Relaxed structures from a DFT study of a Ge vacancy near the interface of pseudomorphic Si0.75Ge0.25 on Si(001)

They can include metastable forms and reference structures, such as a clean host or a free molecule. Learned potentials proposed many of the starting structures, and made any amorphous part.

A periodic cell (Ge29Si210, charge -1, net moment 1 μB), relaxed in r2SCAN:
239
Lattice="12.174 0 0 0 12.174 0 0 0 32.9198" pbc="T T T"
Si 7.923 0.604 0.7
Si 11.571 1.86 0.705
Si 3.043 3.035 0.72
Si 6.688 4.29 0.702
Ge 10.351 5.48 0.727
Si 1.836 6.687 0.718
Si 5.478 7.927 0.717
Ge 9.128 9.14 0.725
Ge 0.634 10.313 0.7
Si 4.275 11.568 0.723
Ge 0.025 0.032 2.101
Si 3.672 1.221 2.092
Ge 7.326 2.45 2.1
Si 10.984 3.643 2.124
Si 2.418 4.856 2.075
Si 6.12 6.113 2.073
Si 9.763 7.317 2.134
Si 1.242 8.486 2.119
Si 4.869 9.744 2.098
Si 8.488 10.986 2.103
Si 1.877 0.618 3.482
Si 5.484 1.804 3.477
Si 9.182 3.037 3.499
Si 0.619 4.289 3.485
Ge 4.261 5.502 3.455
Si 7.929 6.714 3.459
Si 11.595 7.906 3.494
Si 3.052 9.143 3.48
Si 6.684 10.361 3.474
Ge 10.323 11.577 3.518
Si 7.314 8.528 4.806
Si 2.484 10.984 4.842
Si 6.107 0.012 4.857
Si 9.745 1.254 4.92
Ge 1.23 2.444 4.888
Ge 4.89 3.635 4.895
Ge 8.564 4.886 4.884
Si 0.028 6.099 4.886
Si 3.626 7.327 4.858
Si 10.997 9.721 4.854
Si 7.908 0.649 6.244
Ge 5.495 7.896 6.216
Ge 9.154 9.09 6.22
Si 4.279 11.629 6.221
Si 11.565 1.834 6.303
Si 3.051 3.061 6.304
Si 6.731 4.261 6.283
Si 10.419 5.472 6.292
Si 1.843 6.715 6.263
Ge 0.646 10.383 6.254
Si 3.683 1.241 7.646
Si 7.329 2.449 7.644
Si 2.446 4.894 7.64
Si 6.103 6.07 7.635
Si 9.744 7.265 7.643
Si 1.25 8.539 7.641
Ge 4.898 9.794 7.614
Ge 8.562 10.983 7.635
Si 0.04 0.042 7.684
Si 11.01 3.655 7.687
Si 1.877 0.652 9.046
Si 5.504 1.866 9.008
Si 9.159 3.037 9.02
Si 4.275 5.476 8.988
Si 7.923 6.656 8.994
Ge 11.577 7.935 9.03
Si 6.726 10.356 9.009
Si 10.404 11.585 9.042
Si 0.678 4.26 9.069
Ge 3.048 9.216 9.076
Ge 6.141 0.017 10.386
Si 9.778 1.22 10.39
Si 4.879 3.686 10.377
Si 8.491 4.842 10.373
Si 0.033 6.084 10.405
Ge 3.673 7.29 10.421
Ge 7.333 8.512 10.393
Si 10.997 9.788 10.443
Si 1.358 2.455 10.467
Si 2.485 11.083 10.495
Ge 10.319 5.501 11.748
Si 7.971 0.654 11.776
Ge 11.635 1.805 11.773
Si 6.689 4.227 11.762
Si 1.808 6.7 11.796
Si 5.508 7.885 11.81
Si 9.163 9.175 11.791
Si 0.663 10.393 11.802
Si 3.189 3.054 11.893
Ge 4.319 11.804 11.959
Si 6.963 2.299 13.113
Si 2.4 4.883 13.146
Si 9.688 7.333 13.143
Si 1.254 8.547 13.136
Si 8.582 11.005 13.148
Si 0.174 0.03 13.211
Ge 10.837 3.614 13.19
Si 6.056 6.037 13.155
Ge 4.904 9.756 13.171
Si 4.265 1.626 13.571
Si 2.097 0.691 14.518
Si 8.862 2.983 14.47
Si 0.576 4.227 14.511
Si 4.218 5.432 14.536
Si 7.874 6.684 14.511
Ge 11.551 7.947 14.503
Si 6.759 10.38 14.541
Si 10.434 11.589 14.508
Si 3.046 9.121 14.55
Si 4.715 3.41 15.676
Ge 9.665 1.218 15.878
Ge 1.194 2.403 15.921
Si 8.427 4.827 15.862
Ge 12.15 6.053 15.91
Si 3.638 7.279 15.891
Si 7.299 8.516 15.887
Si 10.943 9.776 15.91
Si 2.439 10.969 15.884
Si 6.041 12.152 15.893
Si 6.548 4.144 17.113
Si 10.261 5.429 17.248
Si 5.462 7.899 17.244
Si 7.836 0.574 17.268
Si 11.505 1.82 17.283
Si 3.038 3.066 17.277
Si 1.83 6.69 17.284
Si 9.115 9.12 17.254
Si 0.605 10.363 17.251
Si 4.243 11.546 17.266
Si 6.033 6.007 18.544
Si 3.626 1.213 18.617
Si 7.249 2.426 18.59
Si 10.911 3.642 18.635
Si 2.413 4.865 18.648
Si 9.705 7.276 18.606
Si 1.199 8.525 18.617
Si 4.852 9.716 18.627
Si 8.484 10.93 18.626
Si 12.14 12.168 18.627
Si 7.859 6.649 19.936
Si 1.8 0.604 19.981
Si 5.45 1.811 19.983
Si 9.076 3.028 19.973
Si 0.574 4.255 19.987
Si 4.243 5.47 19.987
Si 11.539 7.895 19.968
Si 3.02 9.121 19.989
Si 6.668 10.324 19.994
Si 10.316 11.547 19.983
Si 9.704 1.205 21.338
Si 1.19 2.428 21.346
Si 4.848 3.64 21.348
Si 8.489 4.857 21.337
Si 12.149 6.081 21.348
Si 7.272 8.48 21.328
Si 10.929 9.718 21.34
Si 2.411 10.951 21.346
Si 6.065 12.161 21.348
Si 3.634 7.295 21.35
Si 7.89 0.593 22.711
Si 11.535 1.816 22.702
Si 3.019 3.037 22.708
Si 6.673 4.249 22.711
Si 10.319 5.469 22.702
Si 1.805 6.686 22.709
Si 5.457 7.9 22.713
Si 9.101 9.102 22.696
Si 0.583 10.335 22.704
Si 4.238 11.558 22.71
Si 3.633 1.212 24.072
Si 7.288 2.424 24.074
Si 10.935 3.644 24.068
Si 2.416 4.862 24.074
Si 6.069 6.076 24.077
Si 9.72 7.291 24.073
Si 1.2 8.514 24.072
Si 4.854 9.732 24.072
Si 8.502 10.936 24.066
Si 12.151 12.165 24.067
Si 1.806 0.603 25.432
Si 5.461 1.818 25.436
Si 9.114 3.034 25.437
Si 0.589 4.255 25.435
Si 4.244 5.47 25.438
Si 7.897 6.685 25.439
Si 11.549 7.904 25.435
Si 3.028 9.125 25.434
Si 6.68 10.339 25.437
Si 10.329 11.553 25.433
Si 9.728 1.209 26.8
Si 1.205 2.431 26.8
Si 4.859 3.646 26.8
Si 8.509 4.86 26.803
Si 12.162 6.081 26.802
Si 3.641 7.301 26.798
Si 7.296 8.515 26.801
Si 10.947 9.733 26.8
Si 2.424 10.955 26.797
Si 6.075 12.168 26.8
Si 7.901 0.605 28.165
Si 11.556 1.823 28.166
Si 3.035 3.04 28.164
Si 6.683 4.253 28.167
Si 10.336 5.47 28.165
Si 1.818 6.694 28.163
Si 5.47 7.907 28.16
Si 9.122 9.128 28.166
Si 0.602 10.345 28.162
Si 4.25 11.563 28.165
Si 0.002 -0.001 29.526
Si 3.649 1.219 29.532
Si 7.296 2.43 29.533
Si 10.953 3.65 29.536
Si 2.434 4.871 29.527
Si 6.077 6.082 29.528
Si 9.731 7.299 29.525
Si 1.218 8.523 29.528
Si 4.869 9.734 29.522
Si 8.518 10.958 29.531
Si 1.826 0.609 30.896
Si 5.473 1.827 30.905
Si 9.123 3.04 30.896
Si 0.614 4.263 30.893
Si 4.255 5.479 30.901
Si 7.902 6.696 30.887
Si 11.563 7.908 30.881
Si 3.053 9.125 30.892
Si 6.69 10.35 30.891
Si 10.351 11.574 30.889
Si 8.501 4.869 32.247
Si 7.281 8.518 32.249
Si 10.958 9.737 32.227
Si 2.477 10.962 32.246
Si 6.092 -0.001 32.266
Si 9.748 1.222 32.267
Si 1.224 2.439 32.261
Si 4.862 3.655 32.271
Si 0.023 6.099 32.252
Si 3.655 7.305 32.273

A periodic cell (Ge29Si210, charge -1, net moment 1 μB), relaxed in r2SCAN:
239
Lattice="12.174 0 0 0 12.174 0 0 0 32.9198" pbc="T T T"
Si 7.914 0.602 0.695
Si 11.563 1.856 0.701
Si 3.036 3.034 0.718
Si 6.679 4.289 0.698
Ge 10.342 5.478 0.722
Si 1.828 6.686 0.716
Si 5.468 7.928 0.713
Ge 9.12 9.138 0.721
Ge 0.627 10.312 0.698
Si 4.268 11.567 0.722
Ge 0.011 0.028 2.098
Si 3.658 1.218 2.09
Ge 7.309 2.446 2.093
Si 10.968 3.637 2.116
Si 2.406 4.853 2.072
Si 6.104 6.111 2.066
Si 9.749 7.312 2.129
Si 1.229 8.483 2.118
Si 4.855 9.741 2.097
Si 8.472 10.982 2.098
Si 7.909 6.714 3.45
Si 1.861 0.614 3.48
Si 5.468 1.802 3.473
Si 9.162 3.034 3.489
Si 0.602 4.28 3.475
Ge 4.247 5.501 3.451
Si 11.579 7.899 3.488
Si 3.037 9.14 3.478
Si 6.669 10.357 3.472
Ge 10.305 11.571 3.51
Si 7.294 8.522 4.805
Si 10.972 9.713 4.846
Si 2.462 10.979 4.841
Si 6.086 0.007 4.853
Si 9.719 1.248 4.908
Ge 1.208 2.439 4.884
Ge 4.868 3.63 4.89
Ge 8.532 4.883 4.868
Si 0.004 6.085 4.874
Si 3.61 7.324 4.855
Si 7.886 0.645 6.238
Si 1.821 6.695 6.245
Ge 5.478 7.891 6.22
Ge 9.133 9.085 6.221
Ge 0.615 10.375 6.244
Si 4.258 11.621 6.217
Si 11.533 1.831 6.289
Si 3.029 3.055 6.299
Si 6.706 4.257 6.278
Si 10.381 5.47 6.269
Si 3.655 1.232 7.638
Si 7.3 2.443 7.638
Si 2.426 4.885 7.638
Si 6.078 6.06 7.639
Si 9.719 7.253 7.639
Si 1.212 8.513 7.611
Ge 4.879 9.792 7.617
Ge 8.536 10.981 7.632
Si 12.168 0.035 7.668
Si 10.957 3.655 7.66
Si 1.832 0.639 9.012
Si 5.475 1.86 9.003
Si 9.122 3.034 9.017
Si 0.616 4.268 9.023
Si 4.259 5.452 9.001
Si 7.9 6.647 8.997
Ge 11.553 7.923 9.021
Ge 3.009 9.17 9.034
Si 6.707 10.364 9.018
Si 10.364 11.589 9.05
Ge 6.115 0.03 10.4
Si 9.709 1.222 10.405
Si 1.263 2.459 10.389
Si 4.855 3.657 10.398
Si 8.467 4.835 10.382
Si 0.018 6.078 10.4
Ge 3.657 7.278 10.42
Ge 7.313 8.51 10.389
Si 10.956 9.774 10.428
Si 2.403 11.022 10.42
Ge 10.309 5.503 11.748
Si 7.909 0.678 11.839
Ge 11.587 1.802 11.758
Si 3.066 3.024 11.8
Si 6.673 4.223 11.79
Si 1.806 6.674 11.803
Si 5.495 7.885 11.808
Si 9.135 9.175 11.792
Si 0.617 10.359 11.784
Ge 4.231 11.671 11.838
Si 2.44 4.854 13.145
Si 9.689 7.341 13.145
Si 1.245 8.53 13.129
Si 7.102 2.407 13.233
Ge 10.908 3.644 13.193
Si 6.08 6.057 13.155
Ge 4.884 9.741 13.179
Si 8.532 10.999 13.155
Si 0.058 12.16 13.18
Si 3.853 1.376 13.302
Si 1.933 0.61 14.485
Si 8.991 3.047 14.51
Si 0.631 4.24 14.518
Si 4.276 5.396 14.529
Si 7.891 6.704 14.525
Ge 11.554 7.945 14.507
Si 10.373 11.574 14.514
Si 3.037 9.092 14.55
Si 6.723 10.41 14.552
Si 4.923 3.476 15.766
Si 6.073 0.035 15.917
Ge 9.706 1.234 15.897
Ge 1.24 2.401 15.909
Si 8.495 4.877 15.896
Ge 0.015 6.063 15.917
Si 3.67 7.252 15.885
Si 7.304 8.545 15.888
Si 10.949 9.777 15.913
Si 2.446 10.95 15.88
Si 3.124 3.036 17.235
Si 6.652 4.226 17.208
Si 5.482 7.908 17.246
Si 7.873 0.596 17.29
Si 11.556 1.827 17.292
Si 10.317 5.458 17.274
Si 1.869 6.688 17.288
Si 9.127 9.134 17.262
Si 0.618 10.36 17.256
Si 4.262 11.562 17.252
Si 3.658 1.211 18.623
Si 7.297 2.445 18.623
Si 10.95 3.65 18.644
Si 2.465 4.843 18.619
Si 6.084 6.064 18.596
Si 9.736 7.301 18.622
Si 1.228 8.526 18.62
Si 4.868 9.731 18.617
Si 8.515 10.948 18.638
Si 12.172 12.17 18.636
Si 1.83 0.61 19.988
Si 5.48 1.82 19.99
Si 9.122 3.038 19.995
Si 0.622 4.256 19.98
Si 4.272 5.474 19.987
Si 7.905 6.685 19.974
Si 11.571 7.908 19.978
Si 3.047 9.13 19.991
Si 6.688 10.337 19.991
Si 10.347 11.554 19.995
Si 0.009 6.083 21.344
Si 3.654 7.299 21.349
Si 7.3 8.509 21.347
Si 9.737 1.21 21.354
Si 1.218 2.432 21.352
Si 4.873 3.648 21.353
Si 8.521 4.868 21.351
Si 10.96 9.728 21.352
Si 2.438 10.957 21.352
Si 6.088 12.169 21.353
Si 7.913 0.6 22.717
Si 11.565 1.823 22.713
Si 3.044 3.043 22.714
Si 6.698 4.257 22.716
Si 10.352 5.476 22.707
Si 1.828 6.693 22.713
Si 5.477 7.908 22.715
Si 9.129 9.121 22.71
Si 0.611 10.344 22.714
Si 4.262 11.564 22.715
Si 3.652 1.217 24.077
Si 7.306 2.429 24.077
Si 10.957 3.651 24.075
Si 2.434 4.868 24.078
Si 6.087 6.083 24.079
Si 9.742 7.298 24.075
Si 1.22 8.519 24.078
Si 4.87 9.736 24.076
Si 8.523 10.948 24.077
Si -0.001 12.171 24.076
Si 1.825 0.609 25.439
Si 5.478 1.824 25.439
Si 9.131 3.04 25.439
Si 0.608 4.261 25.44
Si 4.26 5.476 25.44
Si 7.915 6.691 25.439
Si 11.566 7.911 25.439
Si 3.045 9.13 25.439
Si 6.696 10.343 25.44
Si 10.348 11.562 25.441
Si 9.74 1.216 26.806
Si 1.217 2.436 26.804
Si 4.869 3.649 26.802
Si 8.52 4.864 26.804
Si 12.172 6.086 26.805
Si 3.652 7.303 26.801
Si 7.307 8.518 26.802
Si 10.958 9.737 26.804
Si 2.435 10.957 26.801
Si 6.085 12.171 26.802
Si 7.909 0.608 28.166
Si 11.566 1.828 28.169
Si 3.045 3.044 28.166
Si 6.692 4.257 28.167
Si 10.345 5.474 28.166
Si 1.827 6.697 28.165
Si 5.479 7.909 28.161
Si 9.13 9.131 28.167
Si 0.611 10.348 28.164
Si 4.259 11.566 28.167
Si 0.004 0.001 29.528
Si 3.652 1.22 29.533
Si 7.298 2.431 29.533
Si 10.956 3.653 29.537
Si 2.436 4.872 29.528
Si 6.079 6.083 29.528
Si 9.733 7.3 29.526
Si 1.221 8.524 29.529
Si 4.872 9.735 29.522
Si 8.521 10.959 29.531
Si 1.827 0.61 30.896
Si 5.473 1.827 30.904
Si 9.124 3.04 30.895
Si 0.615 4.265 30.894
Si 4.255 5.48 30.9
Si 7.902 6.697 30.886
Si 11.563 7.909 30.88
Si 3.053 9.126 30.891
Si 6.691 10.35 30.89
Si 10.351 11.574 30.888
Si 8.495 4.868 32.244
Si 7.275 8.517 32.247
Si 10.952 9.736 32.226
Si 2.472 10.961 32.245
Si 9.742 1.22 32.264
Si 1.219 2.438 32.26
Si 4.856 3.655 32.269
Si 0.018 6.098 32.251
Si 3.649 7.305 32.271
Si 6.086 12.172 32.264

A periodic cell (Ge29Si210), relaxed in r2SCAN:
239
Lattice="12.174 0 0 0 12.174 0 0 0 32.9198" pbc="T T T"
Si 7.917 0.6 0.701
Si 11.565 1.856 0.712
Si 3.038 3.035 0.723
Si 6.682 4.288 0.702
Ge 10.345 5.477 0.73
Si 1.828 6.687 0.723
Si 5.471 7.927 0.717
Ge 9.124 9.136 0.728
Ge 0.629 10.311 0.705
Si 4.269 11.567 0.726
Ge 0.012 0.025 2.11
Si 3.66 1.218 2.095
Ge 7.314 2.446 2.099
Si 10.975 3.64 2.13
Si 2.409 4.854 2.081
Si 6.109 6.111 2.072
Si 9.754 7.312 2.141
Si 1.23 8.483 2.128
Si 4.858 9.74 2.102
Si 8.476 10.979 2.106
Si 1.864 0.615 3.489
Si 5.472 1.801 3.478
Si 9.167 3.031 3.5
Si 0.609 4.287 3.493
Ge 4.252 5.502 3.459
Si 7.913 6.712 3.462
Si 11.582 7.899 3.507
Si 3.043 9.14 3.488
Si 6.672 10.355 3.481
Ge 10.307 11.565 3.527
Si 7.294 8.52 4.818
Si 2.469 10.98 4.849
Si 6.09 0.007 4.86
Si 9.725 1.245 4.923
Ge 1.214 2.441 4.897
Ge 4.874 3.63 4.896
Ge 8.538 4.88 4.88
Si 0.017 6.093 4.901
Si 3.619 7.324 4.868
Si 10.969 9.707 4.873
Ge 5.482 7.889 6.241
Ge 9.121 9.074 6.25
Si 4.265 11.623 6.227
Si 7.888 0.643 6.25
Si 11.541 1.829 6.306
Si 3.038 3.056 6.31
Si 6.71 4.254 6.288
Si 10.387 5.466 6.286
Si 1.842 6.706 6.277
Ge 0.626 10.376 6.256
Si 1.237 8.536 7.644
Ge 4.888 9.798 7.632
Si 0.013 0.034 7.683
Si 3.668 1.234 7.651
Si 7.3 2.441 7.651
Si 10.962 3.652 7.678
Si 2.441 4.882 7.659
Si 6.081 6.051 7.657
Si 9.708 7.232 7.668
Ge 8.531 10.983 7.652
Si 1.854 0.645 9.035
Si 5.481 1.859 9.026
Si 9.12 3.027 9.033
Si 0.625 4.269 9.037
Si 4.271 5.448 9.032
Si 7.888 6.607 9.043
Ge 11.558 7.923 9.013
Si 6.703 10.365 9.048
Ge 3.036 9.216 9.087
Si 10.379 11.579 9.05
Ge 6.12 0.041 10.441
Si 9.738 1.215 10.397
Si 1.271 2.459 10.404
Si 4.864 3.643 10.44
Si 0.005 6.083 10.392
Ge 3.659 7.287 10.43
Ge 7.32 8.499 10.399
Si 10.982 9.768 10.422
Si 8.439 4.776 10.452
Si 2.451 11.088 10.504
Si 7.971 0.612 11.835
Ge 11.597 1.801 11.756
Si 3.047 3.082 11.831
Ge 10.305 5.491 11.75
Si 1.778 6.715 11.785
Si 5.5 7.881 11.814
Si 9.17 9.136 11.777
Si 0.632 10.375 11.791
Si 6.642 4.119 11.913
Ge 4.288 11.783 11.987
Si 2.389 4.917 13.133
Si 9.697 7.321 13.148
Si 1.24 8.55 13.135
Si 8.584 10.937 13.144
Ge 10.93 3.641 13.177
Si 6.067 6.04 13.174
Ge 4.907 9.747 13.2
Si 0.051 12.166 13.173
Si 7.219 2.231 13.358
Si 3.772 1.559 13.5
Si 1.863 0.632 14.543
Si 9.07 3.024 14.549
Si 0.615 4.254 14.528
Si 4.212 5.459 14.511
Si 7.893 6.686 14.52
Ge 11.553 7.946 14.507
Si 3.035 9.117 14.546
Si 6.781 10.369 14.545
Si 10.391 11.563 14.523
Si 4.703 3.419 15.589
Si 6.198 0.163 15.671
Ge 9.75 1.211 15.928
Ge 1.172 2.422 15.945
Si 8.471 4.85 15.885
Ge 12.162 6.067 15.923
Si 3.642 7.288 15.897
Si 7.325 8.516 15.895
Si 10.966 9.772 15.918
Si 2.461 10.97 15.884
Si 6.567 4.123 17.07
Si 4.349 11.658 17.111
Si 7.877 0.583 17.248
Si 3.06 3.047 17.238
Si 5.48 7.909 17.231
Si 11.541 1.824 17.344
Si 10.287 5.448 17.276
Si 1.843 6.701 17.289
Si 9.142 9.121 17.262
Si 0.633 10.366 17.26
Si 6.043 6.002 18.514
Si 4.897 9.791 18.538
Si 3.672 1.213 18.579
Si 7.27 2.428 18.573
Si 2.442 4.864 18.619
Si 9.73 7.29 18.623
Si 1.221 8.536 18.624
Si 8.512 10.939 18.614
Si 0.008 12.163 18.65
Si 10.926 3.655 18.658
Si 7.871 6.647 19.922
Si 3.069 9.167 19.939
Si 1.851 0.606 19.971
Si 5.473 1.82 19.968
Si 9.085 3.038 19.974
Si 0.608 4.257 19.98
Si 4.266 5.47 19.968
Si 11.564 7.907 19.979
Si 6.686 10.341 19.967
Si 10.337 11.557 19.982
Si 9.72 1.213 21.335
Si 1.223 2.429 21.335
Si 4.868 3.646 21.337
Si 8.501 4.864 21.336
Si 0.005 6.086 21.342
Si 3.665 7.322 21.308
Si 7.279 8.488 21.304
Si 10.945 9.729 21.342
Si 2.445 10.958 21.339
Si 6.084 12.169 21.335
Si 7.904 0.598 22.706
Si 11.558 1.823 22.69
Si 3.042 3.045 22.703
Si 6.686 4.255 22.709
Si 10.341 5.473 22.692
Si 1.838 6.707 22.687
Si 5.473 7.908 22.699
Si 9.11 9.107 22.683
Si 0.607 10.346 22.695
Si 4.263 11.565 22.707
Si 3.65 1.218 24.069
Si 7.301 2.428 24.069
Si 10.953 3.649 24.059
Si 2.437 4.878 24.059
Si 6.08 6.084 24.069
Si 9.733 7.296 24.061
Si 1.218 8.523 24.062
Si 4.87 9.736 24.067
Si 8.512 10.938 24.058
Si 12.168 12.172 24.059
Si 1.82 0.61 25.428
Si 5.475 1.823 25.435
Si 9.129 3.038 25.429
Si 0.607 4.266 25.422
Si 4.257 5.478 25.434
Si 7.91 6.69 25.431
Si 11.562 7.91 25.424
Si 3.042 9.131 25.43
Si 6.692 10.341 25.434
Si 10.342 11.556 25.423
Si 9.736 1.211 26.794
Si 1.215 2.44 26.792
Si 4.867 3.65 26.797
Si 8.518 4.862 26.796
Si 12.17 6.087 26.794
Si 3.649 7.305 26.795
Si 7.305 8.516 26.798
Si 10.956 9.736 26.793
Si 2.433 10.959 26.794
Si 6.083 12.17 26.798
Si 7.909 0.607 28.162
Si 11.565 1.828 28.159
Si 3.042 3.044 28.161
Si 6.691 4.256 28.164
Si 10.344 5.473 28.16
Si 1.823 6.697 28.16
Si 5.477 7.909 28.158
Si 9.131 9.131 28.162
Si 0.609 10.348 28.158
Si 4.256 11.565 28.164
Si 0.005 0.002 29.523
Si 3.651 1.221 29.531
Si 7.299 2.43 29.531
Si 10.955 3.651 29.532
Si 2.434 4.872 29.526
Si 6.079 6.083 29.527
Si 9.734 7.3 29.523
Si 1.219 8.524 29.526
Si 4.872 9.735 29.521
Si 8.522 10.959 29.53
Si 1.827 0.609 30.896
Si 5.474 1.827 30.904
Si 9.125 3.04 30.895
Si 0.613 4.263 30.894
Si 4.255 5.48 30.901
Si 7.903 6.697 30.887
Si 11.563 7.908 30.881
Si 3.052 9.125 30.891
Si 6.692 10.35 30.891
Si 10.353 11.575 30.889
Si 8.498 4.868 32.247
Si 10.955 9.736 32.229
Si 2.472 10.961 32.248
Si 9.745 1.221 32.269
Si 1.219 2.437 32.264
Si 4.858 3.655 32.272
Si 0.019 6.098 32.254
Si 3.649 7.305 32.274
Si 7.278 8.516 32.25
Si 6.088 12.172 32.266

A periodic cell (Ge29Si210), relaxed in r2SCAN:
239
Lattice="12.174 0 0 0 12.174 0 0 0 32.9198" pbc="T T T"
Si 7.915 0.599 0.7
Si 11.564 1.855 0.703
Si 3.038 3.033 0.722
Si 6.682 4.289 0.702
Ge 10.344 5.478 0.727
Si 1.83 6.685 0.722
Si 5.47 7.926 0.724
Ge 9.122 9.135 0.727
Ge 0.629 10.308 0.703
Si 4.269 11.564 0.727
Ge 0.012 0.026 2.102
Si 3.659 1.216 2.095
Ge 7.312 2.445 2.098
Si 10.972 3.635 2.12
Si 2.41 4.852 2.079
Si 6.111 6.109 2.078
Si 9.753 7.311 2.14
Si 1.23 8.48 2.128
Si 4.853 9.74 2.109
Si 8.472 10.979 2.105
Si 1.861 0.61 3.486
Si 5.47 1.798 3.478
Si 9.167 3.031 3.495
Si 0.606 4.276 3.482
Ge 4.252 5.499 3.462
Si 7.919 6.708 3.468
Si 11.582 7.896 3.504
Si 3.034 9.138 3.496
Si 6.67 10.352 3.484
Ge 10.307 11.57 3.517
Si 7.295 8.516 4.822
Si 6.087 0.005 4.862
Si 9.723 1.248 4.918
Ge 1.211 2.433 4.893
Ge 4.873 3.626 4.899
Ge 8.547 4.873 4.888
Si 0.01 6.076 4.887
Si 3.614 7.32 4.872
Si 10.972 9.715 4.859
Si 2.455 10.981 4.858
Si 7.888 0.646 6.247
Ge 5.481 7.885 6.245
Ge 9.136 9.084 6.236
Si 4.259 11.619 6.228
Si 11.537 1.827 6.304
Si 3.033 3.045 6.307
Si 6.712 4.25 6.289
Si 10.402 5.451 6.299
Si 1.826 6.683 6.261
Ge 0.605 10.385 6.271
Si 9.727 7.244 7.646
Si 1.209 8.509 7.613
Ge 4.886 9.798 7.634
Ge 8.54 10.988 7.644
Si 12.151 0.048 7.71
Si 3.659 1.226 7.654
Si 7.305 2.439 7.654
Si 10.986 3.634 7.705
Si 2.432 4.867 7.656
Si 6.079 6.043 7.66
Si 1.84 0.634 9.037
Si 5.479 1.855 9.021
Si 9.124 3.03 9.041
Si 4.261 5.418 9.026
Si 7.905 6.648 9.003
Ge 11.557 7.917 9.027
Ge 3.011 9.151 9.032
Si 6.715 10.382 9.036
Si 0.661 4.232 9.081
Si 10.333 11.61 9.1
Ge 6.117 0.045 10.44
Si 4.873 3.628 10.447
Si 8.493 4.846 10.39
Si 0.038 6.073 10.404
Ge 3.655 7.256 10.411
Ge 7.323 8.519 10.38
Si 10.944 9.768 10.431
Si 2.377 10.99 10.414
Si 9.656 1.249 10.486
Si 1.333 2.417 10.483
Ge 10.327 5.525 11.75
Ge 11.59 1.796 11.78
Si 6.692 4.272 11.802
Si 1.825 6.643 11.807
Si 5.501 7.874 11.765
Si 9.124 9.194 11.795
Si 0.604 10.328 11.787
Ge 4.226 11.572 11.819
Si 7.82 0.744 11.973
Si 3.183 2.936 11.953
Si 6.102 6.105 13.139
Si 9.696 7.362 13.144
Si 1.242 8.5 13.129
Ge 10.95 3.671 13.182
Si 2.479 4.831 13.168
Ge 4.875 9.668 13.161
Si 8.498 11.007 13.174
Si 0.022 12.126 13.174
Si 7.091 2.602 13.405
Si 3.867 1.093 13.456
Si 1.858 0.526 14.536
Si 9.07 3.121 14.549
Si 0.657 4.244 14.527
Si 4.307 5.465 14.511
Si 7.903 6.733 14.523
Ge 11.554 7.946 14.515
Si 3.023 9.079 14.547
Si 6.681 10.38 14.536
Si 10.345 11.572 14.523
Si 5.809 0.094 15.637
Si 5.124 3.565 15.632
Ge 9.686 1.246 15.89
Ge 1.256 2.392 15.899
Si 8.555 4.941 15.92
Ge 0.038 6.071 15.919
Si 3.674 7.272 15.899
Si 7.29 8.549 15.895
Si 10.921 9.772 15.915
Si 2.385 10.887 15.92
Si 7.709 0.65 17.11
Si 3.235 2.997 17.111
Si 6.714 4.283 17.215
Si 4.228 11.536 17.219
Si 11.554 1.827 17.287
Si 10.357 5.494 17.298
Si 1.883 6.685 17.29
Si 5.481 7.917 17.251
Si 9.102 9.148 17.26
Si 0.57 10.327 17.282
Si 2.525 4.809 18.548
Si 8.427 11.009 18.537
Si 3.67 1.207 18.579
Si 7.282 2.443 18.577
Si 10.959 3.653 18.636
Si 6.086 6.089 18.602
Si 9.738 7.327 18.632
Si 1.217 8.508 18.634
Si 4.863 9.737 18.606
Si 12.157 12.171 18.63
Si 0.661 4.243 19.936
Si 10.286 11.582 19.933
Si 1.831 0.621 19.958
Si 5.477 1.825 19.965
Si 9.115 3.029 19.964
Si 4.276 5.468 19.973
Si 7.911 6.692 19.973
Si 11.565 7.912 19.992
Si 3.04 9.139 19.979
Si 6.679 10.354 19.969
Si 6.082 0.005 21.338
Si 9.725 1.215 21.337
Si 1.223 2.434 21.335
Si 4.874 3.645 21.341
Si 8.517 4.86 21.33
Si 0.024 6.069 21.318
Si 3.652 7.302 21.33
Si 7.297 8.523 21.331
Si 10.927 9.757 21.315
Si 2.434 10.971 21.332
Si 7.907 0.605 22.706
Si 11.562 1.825 22.692
Si 3.044 3.046 22.703
Si 6.697 4.256 22.705
Si 10.359 5.462 22.681
Si 1.828 6.697 22.698
Si 5.475 7.913 22.697
Si 9.124 9.128 22.698
Si 0.591 10.365 22.68
Si 4.257 11.572 22.703
Si 9.745 7.295 24.049
Si 1.206 8.532 24.048
Si 12.169 0.005 24.064
Si 3.65 1.221 24.07
Si 7.304 2.431 24.072
Si 10.956 3.647 24.063
Si 2.435 4.872 24.066
Si 6.087 6.087 24.064
Si 4.865 9.74 24.062
Si 8.517 10.953 24.069
Si 1.821 0.613 25.431
Si 5.476 1.826 25.434
Si 9.131 3.04 25.432
Si 0.607 4.262 25.429
Si 4.261 5.479 25.43
Si 7.919 6.691 25.422
Si 11.563 7.913 25.422
Si 3.034 9.136 25.42
Si 6.691 10.345 25.431
Si 10.345 11.566 25.431
Si 9.738 1.217 26.801
Si 1.216 2.439 26.798
Si 4.868 3.653 26.796
Si 8.52 4.866 26.795
Si 12.171 6.089 26.794
Si 3.647 7.309 26.787
Si 7.308 8.518 26.791
Si 10.955 9.738 26.794
Si 2.432 10.96 26.793
Si 6.083 12.172 26.798
Si 7.908 0.608 28.163
Si 11.566 1.83 28.166
Si 3.044 3.046 28.162
Si 6.692 4.259 28.163
Si 10.344 5.476 28.16
Si 1.826 6.699 28.157
Si 5.477 7.91 28.15
Si 9.129 9.132 28.16
Si 0.609 10.348 28.158
Si 4.256 11.566 28.163
Si 0.004 0.001 29.525
Si 3.651 1.221 29.53
Si 7.298 2.432 29.531
Si 10.955 3.655 29.534
Si 2.436 4.875 29.525
Si 6.077 6.086 29.523
Si 9.733 7.302 29.523
Si 1.221 8.524 29.525
Si 4.873 9.734 29.518
Si 8.521 10.959 29.529
Si 1.828 0.609 30.896
Si 5.474 1.827 30.904
Si 9.124 3.041 30.895
Si 0.615 4.266 30.893
Si 4.256 5.481 30.9
Si 7.901 6.699 30.886
Si 11.563 7.909 30.88
Si 3.055 9.124 30.891
Si 6.691 10.349 30.89
Si 10.351 11.573 30.888
Si 8.495 4.869 32.246
Si 10.953 9.735 32.229
Si 2.473 10.959 32.247
Si 9.742 1.219 32.266
Si 1.22 2.438 32.261
Si 4.858 3.655 32.271
Si 0.019 6.099 32.253
Si 3.651 7.304 32.276
Si 7.275 8.516 32.252
Si 6.086 12.171 32.266
